Relaxed structures: Cmcm CaSO4(100) on I41/amd ScVO4(100)

1 cell of CaSO4(100) on 1 of ScVO4(100), with [010] along [001]; the film is strained by −1.0% and −2.8% in the plane and +0.7% along its normal. The learned potential PET-MAD placed the film on the substrate, for up to three pairs of terminations. DFT then relaxed up to 6 Å on each side of the interface, with the rest of the substrate held and the rest of the film rigid, and the same atoms of each slab alone.

The interface (12 Ca, 96 O, 12 S, 12 Sc and 12 V atoms), relaxed in r2SCAN+rVV10:
144
Lattice="6.1175 0 0 0 6.7749 0 0 0 53.76" pbc="T T F"
O 4.899 3.384 6.74
O 5.814 6.774 6.743
O 3.472 1.291 7.842
O 1.122 2.09 7.84
O 1.123 4.68 7.837
O 3.473 5.478 7.839
V 6.099 3.385 7.887
V 4.614 6.772 7.891
Sc 3.128 3.385 8.063
Sc 1.468 6.772 8.06
O 5.047 3.386 9.271
O 5.665 6.769 9.273
O 2.638 3.387 10.058
O 1.953 6.771 10.059
Sc 4.611 3.388 11.334
Sc 6.102 6.774 11.336
V 3.06 0 11.361
O 4.147 1.305 11.36
O 0.444 2.082 11.36
V 1.531 3.386 11.361
O 0.441 4.69 11.362
O 4.147 5.47 11.364
O 1.966 0 12.658
O 2.622 3.387 12.658
O 5.681 0 13.428
O 5.025 3.387 13.428
Sc 1.529 0 14.737
V 4.588 0 14.737
O 3.495 1.309 14.737
O 1.093 2.079 14.737
V 0 3.387 14.737
Sc 3.059 3.387 14.737
O 1.093 4.696 14.737
O 3.495 5.466 14.737
O 5.681 0 16.045
O 5.025 3.387 16.045
O 1.966 0 16.816
O 2.622 3.387 16.816
Sc 0 0 18.124
V 3.059 0 18.124
O 4.152 1.309 18.124
O 0.436 2.079 18.124
V 1.529 3.387 18.124
Sc 4.588 3.387 18.124
O 0.436 4.696 18.124
O 4.152 5.466 18.124
O 1.966 0 19.433
O 2.622 3.387 19.433
O 5.681 0 20.203
O 5.025 3.387 20.203
Sc 1.525 0.002 21.493
V 4.591 0.002 21.512
O 3.509 1.312 21.492
O 1.079 2.079 21.493
Sc 3.064 3.389 21.493
V 6.115 3.389 21.512
O 1.08 4.699 21.491
O 3.509 5.467 21.493
O 5.684 0.003 22.828
O 5.022 3.391 22.828
O 2.016 0.004 23.532
O 2.571 3.393 23.531
V 3.03 0.006 24.885
Sc 6.064 0.006 24.899
O 4.15 1.31 24.915
O 0.439 2.09 24.917
V 1.56 3.394 24.885
Sc 4.644 3.394 24.9
O 0.439 4.697 24.918
O 4.15 5.477 24.918
O 1.849 0.008 26.103
O 2.743 3.394 26.102
O 5.449 0.01 27.131
O 5.259 3.395 27.131
O 0.968 4.569 28.248
O 3.623 5.613 28.249
S 4.516 0.01 28.279
O 3.623 1.181 28.25
O 0.968 2.226 28.252
S 0.075 3.397 28.279
Ca 1.457 0.01 28.357
Ca 3.134 3.397 28.356
O 5.339 0.009 29.506
O 5.37 3.398 29.506
O 2.298 0.013 30.637
O 2.294 3.401 30.637
S 1.414 0.014 31.82
Ca 4.494 0.014 31.807
O 0.518 1.186 31.807
O 4.073 2.229 31.808
Ca 0.098 3.401 31.807
S 3.178 3.401 31.82
O 4.073 4.574 31.808
O 0.519 5.616 31.809
O 2.262 0.015 33.023
O 2.329 3.4 33.023
O 5.323 0.014 34.136
O 5.386 3.4 34.137
Ca 1.42 0.015 35.329
S 4.46 0.014 35.328
O 3.574 1.194 35.328
O 1.015 2.221 35.329
S 0.131 3.401 35.328
Ca 3.17 3.402 35.33
O 1.014 4.583 35.333
O 3.577 5.609 35.333
O 5.321 0.015 36.521
O 5.388 3.4 36.521
O 2.264 0.014 37.634
O 2.327 3.4 37.635
S 1.402 0.014 38.827
Ca 4.479 0.015 38.828
O 0.515 1.194 38.826
O 4.074 2.221 38.828
Ca 0.112 3.402 38.828
S 3.19 3.401 38.826
O 4.073 4.583 38.831
O 0.518 5.609 38.831
O 2.262 0.015 40.02
O 2.329 3.4 40.02
O 5.323 0.014 41.133
O 5.386 3.4 41.134
Ca 1.431 0.015 42.349
S 4.471 0.015 42.331
O 3.578 1.187 42.344
O 1.014 2.229 42.345
S 0.12 3.401 42.331
O 1.012 4.574 42.346
O 3.579 5.617 42.348
Ca 3.158 3.402 42.352
O 5.346 0.017 43.52
O 5.363 3.399 43.521
O 2.156 0.016 44.638
O 2.438 3.404 44.641
Ca 4.425 0.018 45.732
Ca 0.164 3.405 45.732
S 1.411 0.017 45.929
S 3.182 3.405 45.934
O 0.483 1.178 45.983
O 4.11 2.244 45.991
O 4.109 4.567 45.987
O 0.484 5.63 45.985
O 2.383 0.019 47.006
O 2.208 3.405 47.011

The strained slab of Cmcm CaSO4(100) alone (12 Ca, 48 O and 12 S atoms), relaxed in r2SCAN+rVV10:
72
Lattice="6.1175 0 0 0 6.7749 0 0 0 33.6" pbc="T T F"
O 5.432 0.02 6.873
O 5.276 3.405 6.872
O 3.537 1.18 7.903
O 1.055 2.244 7.9
O 1.055 4.567 7.899
O 3.537 5.632 7.901
S 4.463 0.019 7.955
S 0.128 3.406 7.953
Ca 1.365 0.018 8.138
Ca 3.226 3.406 8.137
O 5.213 0.017 9.244
O 5.497 3.407 9.243
O 2.279 0.016 10.358
O 2.312 3.405 10.357
S 1.405 0.016 11.55
Ca 4.483 0.016 11.528
O 0.511 1.188 11.537
O 4.081 2.231 11.536
Ca 0.108 3.404 11.527
S 3.187 3.403 11.549
O 4.08 4.576 11.538
O 0.512 5.619 11.538
O 2.262 0.016 12.746
O 2.33 3.401 12.746
O 5.323 0.015 13.859
O 5.386 3.401 13.86
Ca 1.421 0.016 15.052
S 4.461 0.015 15.051
O 3.575 1.195 15.051
O 1.015 2.222 15.052
S 0.132 3.402 15.051
Ca 3.171 3.403 15.053
O 1.014 4.584 15.056
O 3.577 5.61 15.056
O 5.321 0.016 16.244
O 5.389 3.401 16.244
O 2.265 0.015 17.357
O 2.327 3.401 17.358
S 1.402 0.015 18.549
O 0.516 1.195 18.549
S 3.191 3.402 18.549
Ca 4.479 0.016 18.55
O 4.074 2.222 18.55
Ca 0.112 3.403 18.551
O 4.073 4.584 18.554
O 0.518 5.61 18.554
O 2.262 0.016 19.743
O 2.33 3.401 19.743
O 5.323 0.015 20.856
O 5.386 3.401 20.857
Ca 1.432 0.016 22.072
S 4.471 0.015 22.054
O 3.578 1.188 22.067
O 1.015 2.23 22.068
S 0.12 3.402 22.054
Ca 3.159 3.403 22.075
O 1.012 4.575 22.069
O 3.579 5.617 22.071
O 5.347 0.018 23.242
O 5.363 3.4 23.244
O 2.157 0.017 24.36
O 2.438 3.404 24.364
Ca 4.425 0.019 25.455
Ca 0.164 3.406 25.455
S 1.411 0.018 25.651
O 0.483 1.179 25.706
O 4.11 2.245 25.714
S 3.182 3.406 25.656
O 4.109 4.568 25.71
O 0.485 5.631 25.708
O 2.384 0.02 26.729
O 2.209 3.406 26.733
